Relaxed structures from a DFT study of an O vacancy in a stack of amorphous SiO2 between W(110) electrodes with 1.8 more O per nm²

They can include metastable forms and reference structures, such as a clean host or a free molecule. Learned potentials proposed many of the starting structures, and made any amorphous part.

A periodic cell (O87Si42W80), relaxed in r2SCAN:
209
Lattice="10.3903 0 0 -0.9665 10.9352 0 -0.2517 0.1854 28.5245" pbc="T T T"
W 7.389 0.647 0.015
W 7.188 3.418 0.046
W 4.557 4.165 0
W 4.381 6.813 0.014
W 6.76 8.907 -0.001
W 1.412 10.195 0.03
W 4.785 1.233 0.053
W 9.873 2.647 0.085
W 1.916 4.68 0.1
W 7.034 6.124 0.114
W 1.584 7.51 0.098
W 9.465 8.033 0.108
W 4.125 9.547 0.089
W 9.214 10.776 0.067
W 3.58 0.323 2.228
W 0.95 0.959 2.248
W 8.671 1.664 2.208
W 6.018 2.378 2.246
W 3.374 3.033 2.243
W 0.699 3.686 2.242
W 8.45 4.386 2.239
W 5.761 5.088 2.233
W 3.126 5.778 2.242
W 8.208 7.103 2.222
W 5.531 7.831 2.245
W 2.885 8.522 2.249
W 7.948 9.852 2.217
W 0.471 6.42 2.259
W 0.231 9.174 2.267
W 5.295 10.575 2.279
W 7.467 0.648 4.493
W 4.81 1.331 4.504
W 2.164 2.004 4.486
W 9.888 2.681 4.504
W 7.231 3.371 4.474
W 4.558 4.064 4.492
W 1.913 4.738 4.487
W 9.651 5.429 4.46
W 6.989 6.1 4.478
W 4.322 6.804 4.472
W 1.68 7.478 4.489
W 9.414 8.165 4.485
W 6.754 8.84 4.469
W 4.075 9.55 4.499
W 1.432 10.216 4.499
W 9.167 10.899 4.486
W 3.377 3.046 6.75
W 0.71 3.721 6.699
W 8.439 4.392 6.724
W 5.793 5.098 6.692
W 3.099 5.79 6.745
W 0.474 6.432 6.739
W 8.214 7.152 6.683
W 5.521 7.83 6.677
W 2.881 8.5 6.724
W 0.255 9.15 6.739
W 7.982 9.903 6.707
W 3.62 0.293 6.775
W 0.95 0.975 6.757
W 8.687 1.678 6.753
W 6.023 2.351 6.788
W 5.302 10.568 6.763
W 9.69 5.388 8.826
W 4.279 6.846 8.801
W 6.767 8.798 8.815
W 2.054 2.022 8.894
W 7.25 3.403 8.885
W 6.998 6.136 8.854
W 9.416 8.158 8.931
W 1.52 10.122 8.92
W 9.201 10.793 8.905
W 9.838 2.719 8.969
W 4.548 4.098 8.984
W 1.966 4.701 8.998
W 4.15 9.492 8.987
W 7.439 0.64 9.101
W 4.795 1.356 9.087
W 1.673 7.456 9.238
O 3.05 0.705 10.089
O 6.293 4.653 10.331
O 0.475 1.488 10.381
O 8.258 2.448 10.516
O 4.43 2.85 10.658
Si 6.117 9.889 10.939
Si 7.591 7.768 10.969
Si 3.064 3.728 11.202
O 1.459 7.392 11.18
O 9.262 7.594 11.249
O 4.438 9.58 11.299
Si 6.974 5.547 11.592
Si 0.805 1.882 11.974
O 6.95 8.897 12.036
O 2.169 2.686 12.1
Si 8.425 2.981 12.084
O 8.145 4.57 12.152
Si 0.215 7.583 12.191
O 3.563 4.732 12.412
O 9.953 2.751 12.505
O 5.892 5.818 12.744
Si 3.901 9.979 12.794
O 2.367 10.419 12.841
O 0.907 0.586 12.888
O 0.18 9.019 12.89
O 5.76 0.322 13.147
O 7.456 2.228 13.111
Si 0.876 10.343 13.436
Si 4.634 5.166 13.519
O 0.204 6.54 13.461
O 4.245 8.782 13.805
Si 6.817 1.087 14.056
O 5.144 3.932 14.412
O 4.085 6.254 14.567
O 6.973 10.996 14.618
O 2.056 7.838 14.797
Si 3.657 7.761 14.895
Si 0.677 7.011 14.957
O 0.861 10.373 15.051
O 6.043 1.72 15.333
O -0.37 8.056 15.614
Si 5.76 3.266 15.731
O 0.949 5.835 16.013
Si 8.579 0.207 16.101
O 7.229 3.885 16.105
Si -0.041 9.56 16.13
O 8.884 1.773 16.295
O 8.952 10.308 16.292
O 4.158 8.212 16.358
Si 8.456 3.183 16.919
O 9.811 4.034 16.922
O 4.722 3.389 16.961
O 6.583 10.608 17.203
O 2.148 3.985 17.349
Si 0.773 4.833 17.259
O 0.738 9.508 17.534
Si 4.203 7.942 17.948
Si 3.511 3.457 18.04
O 5.164 0.371 18.094
O 4.847 6.481 18.175
O 7.904 2.947 18.416
Si 5.582 10.525 18.43
O 3.179 1.989 18.621
O 2.703 8.071 18.57
O 0.539 5.505 18.722
O 5.2 8.977 18.689
Si 1.506 9.131 18.894
Si 4.059 0.786 19.217
O 4.022 4.347 19.306
O 6.605 4.974 19.546
Si 5.095 5.552 19.477
O 2.135 10.471 19.543
O 7.194 0.238 19.772
Si 7.664 3.769 19.784
O 0.448 8.541 19.963
Si 0.163 5.012 20.226
O 9.079 4.353 20.276
O 4.894 1.227 20.537
O 1.293 3.956 20.742
O 7.072 2.708 20.845
O 4.818 6.455 20.785
Si 6.478 1.202 20.874
O 0.144 6.267 21.226
Si 0.208 7.863 21.414
O 4.063 8.715 21.99
Si 5.043 7.41 22.067
O 9.204 8.36 22.076
Si 1.894 3.596 22.205
O 6.617 7.763 22.217
O 6.737 0.597 22.344
O 2.798 2.249 22.281
O 1.466 8.181 22.374
O 2.315 10.644 22.575
O 2.82 4.806 22.724
Si 2.713 9.106 22.818
O 9.219 1.376 22.878
Si 7.892 8.367 23.024
O 0.614 3.361 23.182
Si 7.974 0.443 23.362
Si 2.789 1.027 23.361
O 4.576 6.623 23.387
O 7.502 9.861 23.463
O 1.229 0.891 23.845
Si 0.033 1.984 23.794
Si 3.759 5.347 23.909
O 4.872 4.274 24.393
O 8.232 7.567 24.397
O 2.974 8.868 24.396
O 3.733 1.23 24.668
O 7.521 0.958 24.841
O 7.356 3.577 24.955
O 9.722 2.336 25.221
O 2.84 5.76 25.154
Si 8.135 2.288 25.526
Si 6.075 4.429 25.454
O 6.544 5.979 25.594
Si 7.904 6.849 25.799
Si 2.582 8.863 25.945
Si 3.403 1.026 26.286
O 1.59 7.61 26.342
O 1.837 10.291 26.312
O 1.963 1.864 26.445
O 9.121 5.939 26.366
Si 2.226 6.003 26.636
O 5.594 3.872 26.898
O 3.924 8.594 26.852
O 7.58 7.882 27.073
O 7.976 2.326 27.169
O 7.349 10.601 27.39
W 1.839 2.182 28.321
W 9.443 5.53 28.258

A periodic cell (O87Si42W80), relaxed in r2SCAN:
209
Lattice="10.3903 0 0 -0.9665 10.9352 0 -0.2517 0.1854 28.5245" pbc="T T T"
W 7.347 0.656 0
W 7.147 3.419 0.033
W 4.34 6.819 0
W 1.367 10.201 0.016
W 4.747 1.244 0.056
W 9.837 2.651 0.075
W 1.877 4.682 0.089
W 6.991 6.131 0.089
W 1.54 7.511 0.081
W 9.424 8.042 0.092
W 4.08 9.554 0.078
W 9.168 10.776 0.051
W 3.527 0.323 2.218
W 0.898 0.965 2.23
W 8.621 1.668 2.194
W 5.966 2.385 2.237
W 3.32 3.034 2.235
W 0.649 3.689 2.232
W 8.398 4.392 2.224
W 5.709 5.087 2.22
W 3.081 5.777 2.228
W 0.426 6.424 2.242
W 8.155 7.103 2.202
W 5.481 7.832 2.229
W 2.837 8.525 2.229
W 0.181 9.175 2.248
W 7.898 9.857 2.196
W 5.245 10.58 2.265
W 9.594 5.428 4.446
W 6.691 8.845 4.448
W 7.402 0.656 4.478
W 4.756 1.336 4.493
W 2.111 2.009 4.471
W 9.826 2.689 4.486
W 7.173 3.373 4.462
W 4.505 4.068 4.489
W 1.866 4.736 4.478
W 6.93 6.104 4.462
W 4.268 6.805 4.459
W 1.63 7.472 4.468
W 9.356 8.168 4.45
W 4.019 9.55 4.48
W 1.381 10.223 4.471
W 9.108 10.906 4.467
W 8.153 7.155 6.65
W 3.55 0.286 6.75
W 0.885 0.977 6.735
W 8.615 1.701 6.746
W 3.32 3.015 6.75
W 0.657 3.726 6.685
W 8.376 4.413 6.704
W 5.739 5.089 6.677
W 0.413 6.436 6.698
W 5.46 7.825 6.668
W 2.824 8.499 6.701
W 0.191 9.147 6.686
W 7.911 9.914 6.66
W 5.225 10.588 6.742
W 5.951 2.361 6.802
W 3.046 5.779 6.755
W 9.61 5.408 8.824
W 4.279 6.825 8.835
W 9.392 8.192 8.81
W 6.718 8.888 8.756
W 2.022 2.03 8.888
W 9.749 2.728 8.923
W 7.115 3.425 8.938
W 1.844 4.723 8.88
W 6.993 6.201 8.874
W 1.423 10.073 8.875
W 9.12 10.794 8.882
W 4.487 4.154 8.993
W 4.088 9.477 8.955
W 7.379 0.644 9.079
W 4.692 1.295 9.206
W 1.605 7.429 9.271
O 2.814 0.601 10.073
O 0.358 1.442 10.288
O 8.223 2.387 10.437
O 5.945 3.968 10.601
Si 7.676 7.747 10.844
Si 6.035 9.907 10.918
O 4.557 1.957 11.068
Si 6.76 5.283 11.235
O 1.279 7.358 11.172
Si 3.601 3.276 11.307
O 4.403 9.658 11.35
O 9.033 7.267 11.649
O 2.075 2.803 11.727
Si 0.773 1.906 11.849
O 6.891 8.813 11.87
Si 8.381 2.972 12.006
O 8.016 4.531 12.016
Si 0.106 7.509 12.291
O 9.931 2.78 12.394
O 5.848 5.89 12.457
O 3.964 4.092 12.677
O 0.954 0.647 12.802
O 2.306 10.347 12.842
O 0.067 9.014 12.854
Si 3.864 10.022 12.854
O 7.464 2.168 13.03
O 5.636 0.38 13.316
Si 0.801 10.329 13.391
Si 4.842 5.16 13.493
O 0.346 6.507 13.558
O 4.251 8.821 13.843
Si 6.802 1.146 14.076
O 3.938 6.254 14.25
O 7.912 0.094 14.619
O 5.639 4.412 14.664
Si 3.686 7.716 14.856
O 2.091 7.891 14.96
O 0.746 10.381 15.004
Si 0.751 6.992 15.055
O 6.143 1.925 15.33
O -0.356 8.003 15.651
Si 6.021 3.447 15.869
Si 8.56 0.149 16.102
O 0.998 5.815 16.107
Si -0.069 9.527 16.119
O 7.509 3.917 16.329
O 4.323 7.978 16.316
O 8.881 10.179 16.291
O 8.954 1.676 16.373
O -0.267 3.795 17.011
Si 8.691 3.089 17.061
O 4.931 3.474 17.067
O 6.533 10.554 17.168
Si 0.927 4.806 17.35
O 2.384 4.127 17.45
O 0.743 9.54 17.508
Si 4.253 7.85 17.924
O 5.164 0.294 18.09
Si 3.694 3.479 18.123
O 4.863 6.397 18.263
Si 5.583 10.458 18.426
O 2.727 8.07 18.465
O 3.271 1.993 18.596
O 8.156 2.879 18.566
O 5.226 8.903 18.676
O 0.546 5.476 18.781
Si 1.53 9.116 18.844
Si 4.082 0.751 19.212
O 4.185 4.258 19.468
O 2.132 10.453 19.531
O 6.732 4.952 19.574
Si 5.21 5.511 19.57
O 7.209 0.192 19.752
Si 7.764 3.733 19.874
O 0.492 8.491 19.918
Si 0.211 4.998 20.295
O 4.921 1.168 20.538
O 9.134 4.343 20.455
O 1.358 3.941 20.762
Si 6.506 1.152 20.867
O 7.082 2.666 20.875
O 4.941 6.434 20.861
O 0.23 6.265 21.277
Si 0.256 7.867 21.395
O 9.246 8.359 22.049
O 4.098 8.731 21.986
Si 5.095 7.441 22.11
Si 1.955 3.622 22.232
O 6.795 0.534 22.328
O 2.868 2.286 22.32
O 6.655 7.833 22.265
O 1.5 8.229 22.352
O 2.362 10.678 22.577
O 2.86 4.861 22.713
Si 2.748 9.136 22.809
O 9.247 1.438 22.87
Si 7.963 8.403 23.033
O 0.677 3.397 23.216
Si 8.033 0.462 23.351
Si 2.823 1.048 23.374
O 4.602 6.68 23.438
O 7.639 9.909 23.483
O 1.254 0.915 23.834
Si 0.066 2.02 23.8
Si 3.784 5.387 23.916
O 4.891 4.295 24.369
O 8.286 7.589 24.403
O 2.982 8.887 24.39
O 3.751 1.234 24.694
O 7.543 0.978 24.818
O 7.368 3.597 24.948
O 9.737 2.358 25.225
O 2.849 5.76 25.161
Si 6.085 4.449 25.437
Si 8.146 2.306 25.514
O 6.552 6.001 25.566
Si 7.909 6.866 25.789
Si 2.565 8.866 25.932
Si 3.386 1.029 26.299
O 1.568 7.614 26.318
O 1.822 10.292 26.31
O 1.941 1.86 26.441
O 9.11 5.945 26.366
Si 2.205 6.008 26.628
O 3.899 8.588 26.849
O 5.581 3.907 26.878
O 7.557 7.891 27.062
O 7.954 2.336 27.155
O 7.301 10.609 27.373
W 1.801 2.19 28.316
W 9.405 5.537 28.258
W 4.271 4.354 28.503
W 6.464 9.1 28.508

A periodic cell (O87Si42W80), relaxed in r2SCAN:
209
Lattice="10.3903 0 0 -0.9665 10.9352 0 -0.2517 0.1854 28.5245" pbc="T T T"
W 7.406 0.625 0.01
W 4.804 1.206 0.047
W 7.207 3.396 0.041
W 4.399 6.789 0.011
W 6.78 8.887 -0.003
W 1.432 10.172 0.03
W 9.895 2.627 0.077
W 1.937 4.658 0.095
W 7.054 6.104 0.106
W 1.604 7.485 0.098
W 9.485 8.015 0.106
W 4.146 9.522 0.082
W 9.235 10.751 0.063
W 3.602 0.294 2.225
W 0.974 0.934 2.244
W 8.697 1.638 2.2
W 6.039 2.352 2.237
W 3.396 3.007 2.237
W 0.724 3.66 2.238
W 8.474 4.362 2.23
W 5.782 5.065 2.226
W 3.149 5.753 2.24
W 8.233 7.078 2.215
W 5.552 7.804 2.244
W 2.908 8.496 2.249
W 7.971 9.826 2.213
W 0.496 6.398 2.254
W 0.256 9.149 2.267
W 5.32 10.547 2.275
W 7.492 0.614 4.483
W 4.835 1.299 4.494
W 2.192 1.975 4.484
W 9.917 2.652 4.492
W 7.26 3.34 4.455
W 4.581 4.037 4.479
W 1.94 4.712 4.484
W 9.681 5.403 4.455
W 7.016 6.075 4.467
W 4.349 6.777 4.475
W 1.711 7.448 4.493
W 9.44 8.141 4.481
W 6.778 8.811 4.466
W 4.101 9.516 4.502
W 1.461 10.185 4.5
W 9.194 10.869 4.482
W 0.981 0.941 6.749
W 8.719 1.645 6.732
W 3.406 3.001 6.738
W 0.748 3.691 6.695
W 8.481 4.361 6.686
W 5.821 5.068 6.658
W 0.506 6.403 6.735
W 8.259 7.121 6.676
W 5.555 7.787 6.695
W 2.912 8.458 6.739
W 0.287 9.121 6.742
W 8.012 9.868 6.708
W 3.654 0.261 6.778
W 6.046 2.309 6.75
W 3.152 5.755 6.775
W 5.325 10.528 6.756
W 7.264 3.354 8.818
W 9.706 5.347 8.827
W 7.068 6.013 8.784
W 6.82 8.795 8.832
W 2.084 1.978 8.898
W 9.877 2.679 8.932
W 4.388 6.778 8.882
W 9.44 8.122 8.949
W 1.552 10.09 8.93
W 9.252 10.764 8.904
W 4.667 4.008 8.977
W 1.964 4.666 8.969
W 4.187 9.401 8.979
W 7.464 0.581 9.072
W 4.822 1.353 9.086
W 1.734 7.406 9.252
O 3.109 0.675 10.098
O 0.48 1.497 10.393
O 8.206 2.364 10.424
O 5.548 5.599 10.377
O 4.456 2.904 10.72
Si 6.091 9.921 10.94
Si 7.598 7.86 11.042
Si 3.057 3.782 11.201
O 1.474 7.452 11.2
O 9.268 7.609 11.249
O 4.409 9.606 11.294
Si 6.666 5.797 11.642
O 7.638 4.487 11.868
Si 0.718 2.008 11.968
Si 8.261 3.003 11.964
O 2.094 2.798 12.105
O 6.98 9.044 12.077
Si 0.222 7.668 12.192
O 9.832 2.934 12.359
O 3.567 4.802 12.397
O 0.133 9.133 12.834
Si 3.839 9.99 12.789
O 0.835 0.733 12.927
O 2.32 10.499 12.864
O 5.833 5.975 13.009
O 7.442 2.187 13.066
O 5.74 0.291 13.172
Si 0.806 10.456 13.427
O 0.199 6.643 13.478
Si 4.533 5.223 13.604
O 4.144 8.747 13.761
Si 6.799 1.084 14.051
O 5.029 3.954 14.454
O 3.857 6.247 14.648
O 6.962 11.013 14.633
Si 3.566 7.801 14.924
O 1.97 7.974 14.9
Si 0.617 7.097 14.995
O 0.763 10.457 15.042
O 6.022 1.749 15.309
O -0.463 8.128 15.618
Si 5.707 3.28 15.738
O 0.894 5.909 16.036
Si 8.544 0.259 16.121
O 7.169 3.922 16.107
Si -0.092 9.624 16.142
O 8.845 1.83 16.274
O 4.157 8.268 16.349
O 8.913 10.374 16.381
Si 8.412 3.233 16.91
O 9.763 4.091 16.902
O 4.685 3.368 16.984
O 6.521 10.685 17.204
O 2.108 4.012 17.329
Si 0.734 4.871 17.256
O 0.733 9.545 17.519
Si 4.19 7.983 17.939
Si 3.461 3.48 18.043
O 5.109 0.404 18.113
O 4.828 6.519 18.162
O 7.882 2.981 18.413
Si 5.537 10.571 18.439
O 2.688 8.109 18.558
O 3.121 2.024 18.655
O 0.512 5.514 18.732
O 5.181 9.016 18.689
Si 1.484 9.158 18.887
Si 4.01 0.819 19.24
O 3.976 4.392 19.291
O 6.573 4.998 19.53
Si 5.065 5.583 19.461
O 2.092 10.497 19.561
O 7.155 0.276 19.779
Si 7.632 3.797 19.781
O 0.427 8.545 19.945
Si 0.138 5.02 20.234
O 9.047 4.376 20.285
O 4.856 1.257 20.556
O 1.264 3.958 20.747
O 7.033 2.743 20.845
O 4.797 6.477 20.776
Si 6.442 1.236 20.884
O 0.132 6.276 21.232
Si 0.201 7.874 21.402
O 4.073 8.728 21.997
Si 5.041 7.414 22.066
O 9.201 8.374 22.072
Si 1.883 3.596 22.203
O 6.62 7.747 22.215
O 2.783 2.246 22.275
O 6.718 0.631 22.351
O 1.469 8.189 22.35
O 2.316 10.646 22.573
O 2.825 4.797 22.712
Si 2.713 9.108 22.813
O 9.213 1.378 22.876
Si 7.889 8.369 23.017
O 0.611 3.36 23.19
Si 7.962 0.449 23.355
Si 2.785 1.026 23.357
O 4.57 6.621 23.382
O 7.479 9.863 23.44
O 1.225 0.884 23.841
Si 0.031 1.978 23.793
Si 3.762 5.338 23.9
O 4.882 4.272 24.386
O 8.237 7.578 24.396
O 2.964 8.855 24.39
O 3.732 1.227 24.662
O 7.522 0.948 24.843
O 7.367 3.567 24.951
O 2.835 5.738 25.143
O 9.728 2.321 25.225
Si 6.086 4.422 25.446
Si 8.141 2.277 25.525
O 6.561 5.971 25.583
Si 7.919 6.842 25.792
Si 2.586 8.849 25.942
Si 3.413 1.013 26.282
O 1.598 7.593 26.339
O 1.844 10.278 26.31
O 1.972 1.849 26.444
O 9.139 5.934 26.357
Si 2.227 5.984 26.627
O 3.931 8.576 26.843
O 5.611 3.863 26.891
O 7.595 7.865 27.073
O 7.991 2.309 27.168
O 7.368 10.582 27.386
W 1.859 2.161 28.318
W 9.463 5.512 28.25
W 4.324 4.327 28.519

A periodic cell (O87Si42W80), relaxed in r2SCAN:
209
Lattice="10.3903 0 0 -0.9665 10.9352 0 -0.2517 0.1854 28.5245" pbc="T T T"
W 7.382 0.608 0.007
W 7.179 3.375 0.038
W 4.369 6.768 0.012
W 1.397 10.159 0.03
W 4.777 1.186 0.05
W 9.866 2.607 0.083
W 1.909 4.641 0.086
W 7.027 6.08 0.112
W 1.566 7.466 0.092
W 9.451 7.994 0.107
W 4.122 9.504 0.084
W 9.199 10.734 0.061
W 3.569 0.271 2.219
W 0.94 0.914 2.246
W 8.66 1.618 2.204
W 6.011 2.328 2.239
W 3.363 2.986 2.239
W 0.685 3.643 2.233
W 8.438 4.338 2.236
W 5.753 5.037 2.226
W 3.113 5.731 2.23
W 0.46 6.375 2.249
W 8.198 7.055 2.223
W 5.521 7.779 2.238
W 2.874 8.473 2.242
W 7.938 9.806 2.213
W 0.219 9.131 2.263
W 5.287 10.525 2.277
W 7.469 0.589 4.485
W 4.807 1.276 4.501
W 2.151 1.951 4.469
W 9.876 2.63 4.503
W 7.221 3.32 4.472
W 4.546 4.011 4.477
W 1.899 4.685 4.48
W 9.635 5.372 4.464
W 6.982 6.048 4.474
W 4.322 6.746 4.463
W 1.666 7.428 4.473
W 9.41 8.11 4.481
W 6.749 8.786 4.465
W 4.069 9.488 4.487
W 1.423 10.164 4.491
W 9.158 10.85 4.493
W 3.611 0.225 6.747
W 6.032 2.283 6.748
W 3.36 2.98 6.737
W 0.695 3.656 6.688
W 8.424 4.33 6.735
W 5.8 5.008 6.708
W 3.083 5.746 6.701
W 0.462 6.39 6.731
W 8.209 7.092 6.678
W 5.525 7.749 6.672
W 2.877 8.441 6.715
W 0.258 9.1 6.743
W 7.993 9.827 6.703
W 5.307 10.485 6.739
W 0.947 0.937 6.765
W 8.676 1.652 6.767
W 4.492 4.01 8.844
W 9.68 5.369 8.798
W 4.291 6.742 8.792
W 6.783 8.668 8.846
W 7.479 0.479 8.947
W 2.062 1.995 8.937
W 6.962 6.014 8.888
W 1.533 10.121 8.915
W 9.173 10.777 8.875
W 4.857 1.21 8.984
W 9.826 2.678 9.041
W 1.926 4.707 8.961
W 9.432 8.117 8.953
W 4.145 9.398 8.961
W 7.162 3.334 9.113
W 1.703 7.44 9.246
O 3.151 0.75 10.092
O 5.39 2.768 10.167
O 0.61 1.663 10.52
O 6.752 4.91 10.597
O 8.444 2.76 10.713
Si 6.147 9.94 10.9
Si 7.661 7.886 11.113
Si 2.71 4.391 11.233
O 1.547 7.591 11.187
O 9.37 7.854 11.216
O 4.488 9.565 11.294
Si 7.228 5.753 11.937
Si 0.989 2.12 12.071
O 2.295 3.059 12.105
O 7.044 9.12 12.071
Si 0.305 7.817 12.187
Si 8.609 3.194 12.289
O 3.615 5.172 12.357
O 8.378 4.776 12.553
O -0.26 2.903 12.705
Si 4.062 10.009 12.811
O 0.284 9.26 12.881
O 6.01 0.328 13.023
O 1.248 0.868 13.009
O 6.027 5.91 12.992
O 2.561 10.515 12.964
O 7.604 2.356 13.224
O 0.254 6.748 13.433
Si 1.056 10.509 13.515
Si 4.664 5.309 13.582
O 4.386 8.827 13.852
Si 6.928 1.146 14.041
O 4.996 3.927 14.34
O 8.02 0.125 14.663
O 4.144 6.327 14.717
O 2.127 7.941 14.79
Si 0.73 7.142 14.951
Si 3.725 7.859 14.953
O 0.978 10.48 15.128
O 6.001 1.729 15.245
Si 5.683 3.271 15.643
O -0.307 8.188 15.618
O 7.142 3.917 16.028
O 0.969 5.931 15.98
Si 8.635 0.292 16.148
Si 0.034 9.676 16.173
O 8.872 1.87 16.33
O 9.044 10.455 16.344
O 4.166 8.358 16.417
O 9.723 4.192 16.844
Si 8.391 3.295 16.876
O 4.654 3.391 16.879
Si 0.738 4.898 17.199
O 6.643 10.651 17.236
O 2.073 3.978 17.28
O 0.788 9.573 17.583
Si 3.456 3.485 17.968
Si 4.228 8.03 17.995
O 5.201 0.441 18.094
O 4.875 6.566 18.172
O 7.847 3.079 18.379
Si 5.618 10.597 18.449
O 3.165 2.024 18.591
O 2.733 8.124 18.634
O 0.554 5.538 18.685
O 5.225 9.058 18.745
Si 1.545 9.196 18.946
Si 4.084 0.86 19.207
O 3.974 4.41 19.206
Si 5.051 5.596 19.454
O 6.56 5.034 19.585
O 2.192 10.534 19.578
O 7.222 0.327 19.783
Si 7.65 3.853 19.777
O 0.474 8.621 20.009
O 9.073 4.442 20.237
Si 0.179 5.048 20.189
O 4.915 1.346 20.515
O 1.276 3.959 20.714
O 4.727 6.461 20.778
Si 6.492 1.287 20.877
O 7.116 2.779 20.855
O 0.201 6.297 21.194
Si 0.213 7.886 21.427
O 4.052 8.717 22.001
Si 5.009 7.395 22.063
O 9.18 8.33 22.065
Si 1.871 3.59 22.18
O 6.594 7.71 22.195
O 6.712 0.659 22.343
O 2.779 2.245 22.268
O 1.442 8.199 22.426
O 2.323 10.651 22.577
O 2.801 4.794 22.705
Si 2.709 9.112 22.836
O 9.212 1.348 22.867
Si 7.859 8.34 23.001
O 0.588 3.349 23.152
Si 7.953 0.432 23.343
Si 2.78 1.03 23.356
O 4.548 6.61 23.387
O 7.442 9.837 23.402
O 1.22 0.887 23.838
Si 0.019 1.973 23.779
Si 3.735 5.327 23.898
O 4.848 4.254 24.384
O 8.199 7.564 24.391
O 2.986 8.871 24.409
O 3.717 1.228 24.67
O 7.524 0.92 24.837
O 7.332 3.539 24.941
O 2.805 5.727 25.139
O 9.709 2.328 25.205
Si 6.056 4.399 25.441
Si 8.124 2.26 25.516
O 6.531 5.947 25.574
Si 7.884 6.824 25.786
Si 2.564 8.838 25.949
Si 3.388 1.003 26.286
O 9.107 5.914 26.346
O 1.565 7.584 26.325
O 1.822 10.266 26.314
O 1.941 1.831 26.444
Si 2.176 5.969 26.614
O 5.585 3.844 26.889
O 3.897 8.542 26.86
O 7.562 7.844 27.068
O 7.964 2.285 27.159
O 7.338 10.558 27.382
W 9.43 5.491 28.234
W 1.828 2.145 28.316
W 4.297 4.304 28.521
W 6.499 9.05 28.519
